Relaxed structures from a DFT study of these cases:
- an O vacancy with added H near the interface of amorphous Al2O3 on amorphous InGa3Zn2O8
- an O vacancy near the interface of amorphous Al2O3 on amorphous InGa3Zn2O8

They can include metastable forms and reference structures, such as a clean host or a free molecule. Learned potentials proposed many of the starting structures, and made any amorphous part.

A periodic cell (Al52Ga30HIn10O157Zn20, charge +1), relaxed in r2SCAN:
270
Lattice="11 0 0 0 11 0 0 0 25.3497" pbc="T T T"
O 7.87 9.397 0.202
Ga 8.319 3.953 0.273
O 0.282 9.931 0.286
In 2.501 3.921 0.435
O 5.564 7.202 0.594
Zn 7.527 0.329 0.67
Zn 3.584 0.693 0.685
Ga 9.587 9.12 0.932
Ga 5.529 5.256 0.95
Ga 3.458 7.372 0.97
O 3.677 5.492 1.127
O 8.957 5.52 1.094
O 5.822 3.228 1.195
In 0.009 6.228 1.248
O 1.54 7.757 1.164
O 8.989 2.867 1.61
O 3.011 2.309 1.663
Zn 10.929 2.893 1.709
O 3.304 10.091 1.692
O 0.365 1.018 1.771
Zn 1.45 9.71 1.904
O 8.997 10.577 2.134
O 6.296 0.369 2.191
O 0.821 4.485 2.279
O 9.881 7.821 2.315
Ga 6.063 2.117 2.609
Zn 8.312 6.422 2.742
O 3.965 7.824 2.749
O 6.024 5.555 2.762
O 7.267 8.034 3.002
Ga 10.3 0.395 3.172
Zn 8.732 3.676 3.305
Ga 5.65 7.327 3.343
Ga 2.855 2.031 3.448
Ga 3.884 9.868 3.412
In 7.334 10.034 3.485
O 0.4 9.855 3.594
O 4.674 2.574 3.845
O 0.955 6.739 3.794
O 7.3 2.473 3.935
Zn 4.816 4.613 3.901
Ga 1.285 4.833 4.038
Ga 10.715 8.095 3.961
O 2.907 0.352 4.098
O 10.023 1.913 4.257
O 8.732 5.271 4.281
Zn 2.794 7.147 4.268
O 5.452 9.728 4.356
O 1.776 2.976 4.544
O 3.129 5.24 4.642
O 8.73 10.703 4.948
O 2.981 8.908 4.994
Zn 1.65 10.356 5.11
Ga 8.336 1.538 5.2
O 5.227 7.207 5.158
Ga 5.514 2.467 5.547
O 5.934 4.277 5.603
O 10.062 8.041 5.636
O 0.537 4.75 5.769
Zn 10.712 2.974 5.861
Ga 4.639 8.833 5.936
O 6.667 1.134 6.063
In 7.841 5.003 6.196
Zn 4.851 5.872 6.433
O 8.774 2.853 6.508
In 2.481 3.921 6.477
Zn 10.789 6.38 6.587
O 4.06 2.45 6.698
O 0.636 10.268 6.693
In 9.225 9.655 6.789
O 4.549 10.432 6.934
O 7.162 9.21 7.21
Ga 6.31 10.818 7.342
O 1.019 2.559 7.393
O 1.46 7.004 7.432
O 9.254 5.699 7.456
Zn 1.474 0.652 7.713
O 6.375 5.988 7.663
O 4.287 8.025 7.731
O 3.701 5.069 7.752
Ga 0.958 8.7 7.75
O 8.988 0.238 8.299
Ga 4.425 1.934 8.416
O 10.214 8.643 8.372
In 8.077 2.183 8.496
O 6.115 1.181 8.64
Ga 3.891 9.776 8.617
Zn 2.966 6.692 8.717
In 6.227 7.846 8.724
O 3.162 0.701 8.831
Ga 5.5 4.82 8.972
O 2.116 9.39 8.95
Ga 0.463 2.788 9.175
O 7.183 3.989 9.15
Zn 8.828 5.148 9.217
O 0.416 0.904 9.49
O 9.732 3.251 9.494
O 5.492 9.71 9.605
O 4.519 3.273 9.675
O 1.648 3.999 9.909
O 7.818 7.333 9.932
Ga 9.554 7.919 9.882
O 4.879 6.311 9.952
Ga 9.718 0.162 10.152
Zn 1.933 10.992 10.288
O 10.093 6.242 10.404
Zn 6.263 0.283 10.507
O 8.08 1.166 10.585
O 2.278 6.87 10.811
Ga 3.12 3.348 10.868
O 9.824 9.438 10.983
In 0.75 5.419 11.282
O 2.969 9.818 11.355
In 9.164 2.734 11.544
O 2.475 1.763 11.565
Zn 7.772 6.376 11.634
Ga 4.3 6.433 11.73
O 10.355 0.914 11.913
Ga 2.204 8.336 12.025
O 5.345 0.896 12.142
O 10.945 3.597 12.127
O 3.647 4.647 12.094
O 8.179 4.521 12.157
O 6.017 6.863 12.44
Zn 3.565 0.252 12.496
Ga 0.938 1.423 12.683
Ga 9.86 9.079 12.831
O 8.444 7.87 12.93
O 3.518 7.536 13.092
O 0.593 8.289 13.066
O 0.586 5.619 13.4
Ga 6.199 1.697 13.51
O 1.863 10.996 13.497
Ga 6.734 8.137 13.593
O 8.051 1.369 13.722
O 6.209 3.515 13.807
Zn 4.326 4.2 13.787
Al 7.809 4.363 13.84
Al 0.083 3.996 13.92
O 1.011 2.508 14.112
O 6.581 9.992 14.125
H 8.56 2.067 14.196
Al 0.682 7.04 14.375
O 9.629 9.909 14.484
O 9.352 3.699 14.589
O 7.497 5.78 14.818
Al 3.788 7.613 14.947
O 3.649 9.548 14.911
O 5.247 1.242 15.089
O 4.244 5.756 15.065
Ga 8.145 10.883 15.094
O 5.771 7.688 15.184
Al 5.184 10.43 15.177
Al 2.102 10.517 15.158
O 2.127 6.887 15.328
O 3.313 3.458 15.386
O 10.327 7.213 15.481
O 0.835 4.31 15.725
Al 5.878 5.852 15.743
Al 2.532 5.127 15.796
Al 1.401 2.47 15.864
O 2.391 1.003 16.047
Al 8.715 6.539 15.955
Al 10.072 8.957 16.023
O 0.802 9.591 15.997
Al 4.73 2.692 16.163
O 8.318 8.307 16.177
O 10.725 1.915 16.412
Al 9.752 3.405 16.464
O 5.837 4.131 16.499
O 5.622 9.785 16.734
Al 6.666 8.323 16.79
O 8.945 5.039 16.912
O 8.07 2.679 16.975
O 4.023 7.656 17.099
O 6.794 6.456 17.186
Al 7.34 4.224 17.431
Al 7.973 0.989 17.46
O 2.615 5.237 17.56
O 2.942 10.221 17.567
O 4.431 1.954 17.688
Al 1.235 9.627 17.747
O 1.723 2.64 17.795
Al 4.3 9.247 17.763
Al 2.765 1.068 17.916
Al 2.84 6.869 18.147
O 10.29 9.112 18.072
Al 10.974 1.783 18.312
O 10.377 3.519 18.272
O 1.491 7.979 18.29
O 6.597 0.498 18.434
Al 1.257 4.309 18.388
O 0.985 0.219 18.523
O 9.406 0.759 18.461
O 0.219 5.76 18.544
O 6.894 8.526 18.554
Al 9.569 5.053 18.942
Al 7.313 6.796 18.953
O 9.067 6.852 18.989
Al 10.836 7.443 18.958
O 7.558 4.743 19.098
Al 5.238 1.502 19.241
Al 9.576 10.257 19.351
O 4.68 9.312 19.505
Al 6.496 9.97 19.625
O 3.466 0.917 19.661
O 3.529 6.752 19.769
O 0.54 1.918 20.14
O 1.92 4.283 20.11
O 6.035 6.394 20.118
O 6.088 2.81 20.192
O 8.127 10.169 20.298
Al 1.073 0.203 20.419
Al 6.218 4.622 20.553
Al 4.954 7.756 20.622
O 2.179 9.777 20.581
O 5.683 0.36 20.664
O 9.86 4.788 20.675
O 0.238 7.491 20.692
Al 3.854 10.492 20.739
O 10.582 10.296 20.755
Al 3.013 5.478 20.864
Al 1.336 3.002 21.222
O 6.334 8.772 21.286
O 4.447 4.551 21.367
Al 1.781 8.201 21.528
Al 6.693 1.682 21.578
Al 0.136 5.835 21.57
O 3.692 8.295 21.829
Al 7.705 9.645 21.942
O 8.365 2.378 21.962
O 7.278 4.878 22.031
O 1.895 6.298 21.956
Al 8.959 4.228 22.107
O 1.063 0.49 22.232
O 2.738 2.476 22.248
O 0.452 3.973 22.382
O 3.944 10.959 22.532
Al 10.711 10.247 22.584
Al 4.207 3.364 22.662
O 9.186 9.095 22.745
O 7.092 0.144 22.784
O 9.87 5.995 22.841
O 5.694 2.432 22.864
O 0.904 8.894 23.029
Al 2.518 0.867 23.053
O 5.101 6.469 23.196
Al 6.645 5.8 23.411
Al 4.278 7.954 23.447
Al 5.435 10.864 23.532
Al 8.77 1.761 23.587
Al 9.339 7.492 23.561
O 10.068 0.577 23.91
O 9.323 3.623 23.938
O 7.64 7.166 23.972
O 5.504 9.161 24.034
Al 0.097 4.005 24.076
O 4.103 3.507 24.421
O 2.965 8.052 24.598
O 2.141 0.577 24.705
Al 5.75 2.605 24.776
O 6.69 4.643 24.805
Al 1.135 8.438 24.776
O 5.184 0.871 24.948
O 7.572 1.966 24.884
O 0.969 5.217 24.974
O 10.355 7.74 24.985
Al 6.659 8.237 25.035
O 0.586 2.644 25.097
Al 0.454 0.787 25.268

A periodic cell (Al52Ga30HIn10O157Zn20, charge +1), relaxed in r2SCAN:
270
Lattice="11 0 0 0 11 0 0 0 25.3497" pbc="T T T"
O 7.876 9.407 0.202
Ga 8.322 3.965 0.29
O 0.286 9.939 0.297
In 2.507 3.918 0.45
O 5.56 7.201 0.571
Zn 7.54 0.341 0.689
Zn 3.594 0.687 0.692
Ga 9.589 9.125 0.937
Ga 5.532 5.26 0.961
Ga 3.461 7.374 0.97
O 3.679 5.494 1.127
O 8.96 5.529 1.112
O 5.833 3.234 1.202
O 1.545 7.765 1.167
In 0.017 6.234 1.272
O 8.986 2.875 1.626
O 3.017 2.302 1.671
Zn 10.924 2.892 1.726
O 3.301 10.087 1.698
O 0.364 1.019 1.788
Zn 1.445 9.713 1.921
O 8.991 10.583 2.138
O 6.288 0.373 2.194
O 0.828 4.476 2.289
O 9.874 7.825 2.317
Ga 6.054 2.121 2.621
O 6.013 5.558 2.773
Zn 8.309 6.415 2.772
O 3.961 7.816 2.751
O 7.259 8.031 2.998
Ga 10.291 0.397 3.187
Zn 8.726 3.67 3.333
Ga 5.644 7.329 3.365
Ga 3.873 9.859 3.42
Ga 2.846 2.026 3.457
In 7.319 10.03 3.485
O 0.387 9.851 3.605
O 0.932 6.726 3.784
O 7.29 2.471 3.945
O 4.662 2.574 3.853
Zn 4.804 4.616 3.918
Ga 10.701 8.091 3.967
O 2.897 0.344 4.104
Ga 1.274 4.818 4.055
O 10.003 1.909 4.274
O 8.704 5.262 4.317
Zn 2.773 7.136 4.259
O 5.44 9.704 4.359
O 1.769 2.965 4.558
O 3.111 5.237 4.658
O 8.706 10.695 4.949
O 2.962 8.896 4.987
Zn 1.642 10.352 5.124
Ga 8.307 1.526 5.215
O 5.211 7.193 5.172
Ga 5.479 2.461 5.565
O 5.903 4.268 5.624
O 10.009 8.01 5.624
O 0.506 4.732 5.776
Zn 10.667 2.967 5.894
Ga 4.612 8.811 5.947
O 6.626 1.115 6.054
In 7.806 4.98 6.243
Zn 4.805 5.867 6.448
O 8.739 2.827 6.533
In 2.44 3.9 6.506
Zn 10.736 6.359 6.595
O 4.027 2.438 6.716
O 0.601 10.249 6.689
In 9.18 9.622 6.779
O 4.505 10.411 6.935
O 7.114 9.19 7.207
Ga 6.269 10.8 7.33
O 0.965 2.543 7.421
O 1.424 6.992 7.389
O 9.236 5.648 7.511
Zn 1.427 0.633 7.724
O 6.336 5.986 7.675
O 4.238 8.001 7.739
Ga 0.92 8.678 7.743
O 3.661 5.063 7.773
O 8.971 0.201 8.273
O 10.169 8.579 8.346
Ga 4.396 1.907 8.432
In 8.046 2.131 8.531
O 6.082 1.142 8.647
Ga 3.842 9.756 8.619
Zn 2.89 6.679 8.73
In 6.184 7.831 8.745
O 3.12 0.683 8.832
O 2.064 9.381 8.948
Ga 5.453 4.803 8.966
O 7.122 3.944 9.097
Ga 0.389 2.75 9.21
Zn 8.798 5.025 9.258
O 0.371 0.869 9.506
O 9.66 3.166 9.581
O 5.43 9.676 9.616
O 4.48 3.257 9.677
O 1.598 3.966 9.903
Ga 9.489 7.876 9.857
O 4.859 6.292 9.979
O 7.744 7.382 9.999
Ga 9.696 0.098 10.121
Zn 1.9 10.985 10.303
Zn 6.228 0.22 10.517
O 9.953 6.192 10.47
O 8.063 1.044 10.589
O 2.109 6.865 10.687
Ga 3.084 3.339 10.866
O 9.829 9.39 10.941
In 0.677 5.379 11.229
O 2.944 9.804 11.347
O 2.435 1.756 11.558
In 9.077 2.53 11.74
Zn 7.876 6.321 11.672
Ga 4.434 6.386 11.776
Ga 2.2 8.274 11.913
O 10.373 0.781 11.981
O 5.282 0.908 12.101
O 10.882 3.531 12.108
O 3.636 4.647 12.08
O 8.142 4.423 12.167
Zn 3.541 0.231 12.493
O 6.103 6.846 12.479
Ga 0.933 1.421 12.713
Ga 9.9 9.123 12.796
O 3.525 7.498 13.018
O 8.522 7.854 12.972
O 0.621 8.297 13.013
Ga 6.177 1.715 13.443
O 0.675 5.591 13.355
O 1.879 0.019 13.533
O 7.999 1.606 13.636
Ga 6.804 8.175 13.581
O 6.113 3.537 13.84
Al 0.077 4 13.838
Zn 4.253 4.18 13.786
Al 7.808 4.239 13.852
O 1.078 2.577 14.104
O 6.61 10.009 14.075
Al 0.731 7.046 14.291
O 9.635 9.963 14.452
O 9.447 3.888 14.639
O 7.499 5.705 14.817
Ga 8.246 0.157 14.901
Al 3.805 7.619 14.891
O 3.684 9.537 14.889
O 5.247 1.246 15.071
O 4.232 5.763 15.051
Al 5.234 10.432 15.141
O 5.806 7.669 15.168
Al 2.138 10.513 15.177
O 2.14 6.914 15.301
O 3.27 3.479 15.437
O 10.376 7.237 15.386
Al 5.878 5.841 15.69
O 0.805 4.356 15.798
Al 2.538 5.178 15.824
Al 8.795 6.516 15.801
Al 1.478 2.494 15.855
H 7.74 2.607 15.984
Al 10.07 8.971 15.961
O 0.802 9.609 15.993
O 2.421 1.01 16.055
Al 4.729 2.689 16.148
O 8.347 8.239 16.153
O 10.766 2.005 16.4
Al 10.099 3.679 16.408
O 5.848 4.122 16.476
O 5.663 9.778 16.701
Al 6.689 8.296 16.759
O 7.975 2.709 16.922
O 9.003 5.11 16.914
O 4.049 7.664 17.108
O 6.763 6.376 17.217
Al 7.991 0.927 17.425
Al 7.334 4.446 17.407
O 2.633 5.276 17.582
O 2.954 10.22 17.552
O 4.455 1.955 17.683
Al 4.332 9.264 17.738
Al 1.236 9.637 17.743
O 1.76 2.668 17.809
Al 2.786 1.075 17.921
O 10.3 9.127 18.079
Al 2.871 6.905 18.176
Al 10.995 1.82 18.283
O 10.4 3.561 18.271
O 1.505 7.997 18.304
O 6.619 0.49 18.414
O 9.418 0.791 18.431
Al 1.307 4.336 18.437
O 0.997 0.241 18.511
O 6.918 8.524 18.52
O 0.242 5.778 18.576
Al 9.59 5.074 18.99
Al 7.34 6.826 18.973
Al 10.851 7.465 18.983
O 7.617 4.729 19.11
O 9.086 6.867 19.062
Al 5.261 1.507 19.236
Al 9.6 10.285 19.343
O 4.703 9.316 19.489
Al 6.513 9.964 19.614
O 3.488 0.918 19.657
O 3.551 6.763 19.798
O 0.556 1.946 20.129
O 1.949 4.3 20.145
O 6.058 6.39 20.115
O 6.11 2.812 20.194
O 8.146 10.182 20.279
Al 1.089 0.229 20.413
Al 6.241 4.621 20.562
Al 4.976 7.756 20.633
O 2.187 9.796 20.578
O 5.707 0.361 20.651
O 9.9 4.779 20.706
O 0.266 7.504 20.715
Al 3.871 10.488 20.738
O 10.595 10.327 20.753
Al 3.042 5.493 20.902
Al 1.348 3.007 21.242
O 6.368 8.772 21.259
O 4.473 4.551 21.378
Al 1.799 8.225 21.539
Al 6.711 1.684 21.582
Al 0.166 5.846 21.6
O 3.715 8.341 21.828
Al 7.727 9.657 21.928
O 8.381 2.387 21.973
O 7.295 4.887 22.039
O 1.925 6.322 21.986
Al 8.974 4.241 22.129
O 1.076 0.52 22.225
O 2.759 2.479 22.25
O 0.491 3.989 22.412
O 3.963 10.974 22.528
Al 10.726 10.27 22.584
Al 4.225 3.362 22.669
O 9.203 9.106 22.737
O 7.104 0.147 22.776
O 5.711 2.43 22.869
O 9.882 6.007 22.852
O 0.922 8.925 23.037
Al 2.534 0.872 23.056
O 5.118 6.498 23.147
Al 6.65 5.813 23.414
Al 4.287 7.972 23.449
Al 5.45 10.877 23.534
Al 8.786 1.774 23.599
Al 9.347 7.506 23.564
O 10.084 0.587 23.912
O 9.336 3.633 23.951
O 7.648 7.178 23.973
O 5.516 9.173 24.032
Al 0.11 4.01 24.099
O 4.115 3.512 24.427
O 2.971 8.056 24.597
O 2.15 0.579 24.707
Al 5.761 2.61 24.785
O 6.694 4.655 24.808
Al 1.141 8.45 24.783
O 7.582 1.97 24.891
O 5.191 0.877 24.952
O 0.975 5.224 24.997
O 10.363 7.751 24.987
Al 6.667 8.248 25.037
O 0.595 2.646 25.114
Al 0.465 0.79 25.282

A periodic cell (Al52Ga30HIn10O157Zn20, charge +1), relaxed in r2SCAN:
270
Lattice="11 0 0 0 11 0 0 0 25.3497" pbc="T T T"
O 7.877 9.404 0.205
Ga 8.329 3.956 0.282
O 0.288 9.938 0.292
In 2.509 3.922 0.444
O 5.575 7.212 0.611
Zn 7.539 0.336 0.672
Zn 3.596 0.691 0.684
Ga 9.592 9.121 0.936
Ga 5.536 5.259 0.951
Ga 3.464 7.375 0.969
O 3.684 5.496 1.128
O 8.969 5.518 1.112
O 5.826 3.224 1.197
O 1.544 7.762 1.168
In 0.019 6.231 1.259
O 8.992 2.865 1.618
O 3.015 2.303 1.665
Zn 10.931 2.892 1.713
O 3.307 10.095 1.698
O 0.374 1.018 1.779
Zn 1.452 9.713 1.912
O 9.001 10.578 2.139
O 6.298 0.362 2.187
O 0.833 4.477 2.281
O 9.884 7.821 2.32
Ga 6.065 2.11 2.608
O 3.966 7.823 2.748
O 6.027 5.546 2.764
Zn 8.322 6.414 2.763
O 7.274 8.026 3.013
Ga 10.306 0.393 3.176
Zn 8.727 3.671 3.315
Ga 5.653 7.32 3.335
Ga 2.852 2.017 3.448
Ga 3.883 9.861 3.416
In 7.333 10.028 3.484
O 0.4 9.849 3.604
O 4.671 2.562 3.842
O 0.95 6.725 3.791
O 7.303 2.46 3.934
Zn 4.815 4.601 3.897
Ga 1.286 4.818 4.043
Ga 10.717 8.087 3.968
O 2.903 0.34 4.109
O 10.021 1.899 4.269
O 8.726 5.257 4.305
Zn 2.793 7.131 4.253
O 5.45 9.718 4.36
O 1.776 2.96 4.548
O 3.128 5.227 4.643
O 2.974 8.891 4.99
O 8.721 10.685 4.958
O 5.222 7.191 5.149
Zn 1.649 10.339 5.124
Ga 8.33 1.522 5.204
Ga 5.498 2.451 5.546
O 5.926 4.256 5.605
O 10.059 8.013 5.642
O 0.53 4.73 5.771
Zn 10.691 2.964 5.876
Ga 4.629 8.808 5.931
O 6.65 1.112 6.042
In 7.832 4.975 6.223
Zn 4.837 5.853 6.416
O 8.761 2.825 6.525
In 2.465 3.888 6.481
Zn 10.774 6.352 6.599
O 4.045 2.416 6.698
O 0.635 10.231 6.709
In 9.221 9.626 6.791
O 4.536 10.405 6.935
O 7.156 9.187 7.22
Ga 6.302 10.794 7.305
O 0.989 2.538 7.41
O 1.447 6.968 7.448
O 9.259 5.646 7.491
O 6.364 5.974 7.65
Zn 1.454 0.635 7.716
O 3.701 5.034 7.74
O 4.277 7.999 7.718
Ga 0.944 8.663 7.771
O 9.002 0.211 8.281
Ga 4.414 1.891 8.411
O 10.194 8.595 8.383
In 8.076 2.143 8.527
O 6.107 1.137 8.629
Ga 3.879 9.742 8.615
Zn 2.965 6.663 8.714
In 6.215 7.814 8.726
O 3.146 0.662 8.83
Ga 5.476 4.791 8.942
O 2.109 9.34 8.972
O 7.152 3.953 9.113
Ga 0.413 2.752 9.195
Zn 8.839 5.046 9.243
O 0.408 0.865 9.498
O 9.691 3.178 9.58
O 5.463 9.654 9.627
O 4.508 3.235 9.667
O 1.613 3.97 9.899
O 4.828 6.278 9.921
Ga 9.511 7.868 9.886
O 7.773 7.304 9.975
Ga 9.719 0.107 10.136
Zn 1.917 10.947 10.29
O 10.04 6.191 10.445
Zn 6.29 0.217 10.458
O 8.081 1.072 10.581
Ga 3.099 3.336 10.839
O 2.258 6.839 10.82
O 9.783 9.392 10.973
In 0.723 5.369 11.279
O 2.972 9.805 11.364
O 2.492 1.754 11.56
Zn 7.803 6.236 11.624
In 9.116 2.567 11.73
Ga 4.26 6.384 11.706
O 10.392 0.804 11.938
Ga 2.202 8.318 12.013
O 3.594 4.619 12.083
O 5.423 0.731 12.198
O 10.931 3.528 12.156
O 8.161 4.414 12.213
O 6.004 6.675 12.411
Zn 3.551 0.26 12.485
Ga 0.945 1.456 12.676
Ga 9.828 9.104 12.83
O 8.431 7.844 12.949
O 0.583 8.302 13.041
H 6.02 10.355 12.967
O 3.533 7.526 13.081
O 0.638 5.605 13.381
O 1.871 0.022 13.495
Ga 6.256 1.724 13.509
Ga 6.691 7.939 13.541
O 8.086 1.609 13.606
Zn 4.274 4.205 13.781
O 6.187 9.812 13.781
O 6.122 3.523 13.854
Al 0.095 4.007 13.937
Al 7.818 4.226 13.907
O 1.02 2.513 14.131
Al 0.703 7.047 14.33
O 9.62 10.004 14.462
O 9.432 3.871 14.678
O 7.48 5.722 14.826
O 3.582 9.524 14.943
Al 3.767 7.61 14.953
Ga 8.696 0.548 15.08
O 5.258 1.205 15.056
O 4.223 5.757 15.075
Al 5.111 10.413 15.141
O 5.782 7.661 15.173
Al 2.067 10.529 15.152
O 2.114 6.896 15.329
O 3.307 3.451 15.404
O 10.339 7.256 15.402
Al 5.861 5.828 15.745
O 0.857 4.325 15.753
Al 2.537 5.139 15.813
Al 8.767 6.524 15.848
Al 1.423 2.494 15.872
Al 10.03 8.986 15.986
O 0.763 9.629 15.997
O 2.375 1.003 16.052
Al 4.754 2.688 16.136
O 8.322 8.264 16.151
O 10.697 1.947 16.398
Al 9.787 3.506 16.485
O 5.831 4.128 16.513
O 5.662 9.779 16.657
Al 6.683 8.295 16.771
O 8.094 2.807 17.041
O 8.976 5.143 16.965
O 4.021 7.68 17.085
O 6.735 6.424 17.224
Al 7.332 4.355 17.445
Al 8.007 1.124 17.518
O 2.621 5.267 17.574
O 2.953 10.236 17.574
O 4.44 1.946 17.66
Al 4.329 9.274 17.73
Al 1.229 9.655 17.738
O 1.722 2.655 17.794
Al 2.772 1.08 17.912
Al 2.834 6.907 18.147
O 10.275 9.149 18.073
Al 10.994 1.822 18.33
O 10.416 3.568 18.276
O 1.484 8.016 18.291
O 6.618 0.526 18.399
Al 1.258 4.345 18.395
O 0.99 0.242 18.525
O 9.424 0.827 18.508
O 6.891 8.544 18.529
O 0.227 5.808 18.561
Al 9.577 5.107 18.959
Al 7.318 6.825 18.977
Al 10.831 7.488 18.978
O 7.573 4.795 19.133
O 9.069 6.903 19.065
Al 5.248 1.534 19.223
Al 9.588 10.293 19.352
O 4.692 9.345 19.481
Al 6.509 9.991 19.608
O 3.475 0.954 19.654
O 3.527 6.785 19.765
O 0.558 1.941 20.148
O 1.931 4.307 20.112
O 6.033 6.426 20.137
O 6.099 2.836 20.183
O 8.134 10.191 20.286
Al 1.084 0.223 20.425
O 5.698 0.387 20.637
Al 6.228 4.651 20.561
Al 4.951 7.79 20.607
O 2.2 9.803 20.588
O 9.884 4.8 20.683
O 0.259 7.521 20.707
Al 3.87 10.53 20.722
O 10.592 10.316 20.759
Al 3.025 5.504 20.862
Al 1.352 3.027 21.228
O 6.337 8.803 21.268
O 4.455 4.574 21.369
Al 1.798 8.223 21.535
Al 6.7 1.705 21.574
Al 0.151 5.857 21.577
O 3.705 8.301 21.834
Al 7.713 9.664 21.93
O 8.374 2.395 21.964
O 7.288 4.896 22.04
O 1.91 6.314 21.964
Al 8.972 4.25 22.111
O 1.073 0.507 22.237
O 2.752 2.491 22.25
O 0.471 3.99 22.393
O 3.962 10.978 22.52
Al 10.72 10.262 22.587
Al 4.216 3.387 22.666
O 9.19 9.109 22.74
O 7.092 0.158 22.772
O 9.877 6.011 22.843
O 5.705 2.456 22.862
O 0.914 8.913 23.036
Al 2.533 0.88 23.052
O 5.103 6.464 23.236
Al 6.654 5.807 23.424
Al 4.284 7.954 23.452
Al 5.444 10.867 23.528
Al 8.782 1.777 23.588
Al 9.344 7.508 23.56
O 10.076 0.587 23.912
O 9.334 3.635 23.944
O 7.648 7.176 23.978
O 5.511 9.165 24.033
Al 0.109 4.011 24.084
O 4.111 3.515 24.427
O 2.971 8.062 24.602
O 2.153 0.581 24.704
Al 5.758 2.61 24.775
O 6.703 4.65 24.817
Al 1.141 8.447 24.781
O 5.191 0.876 24.941
O 7.581 1.971 24.884
O 0.978 5.223 24.984
O 10.359 7.748 24.988
Al 6.664 8.244 25.04
O 0.594 2.648 25.104
Al 0.465 0.79 25.271
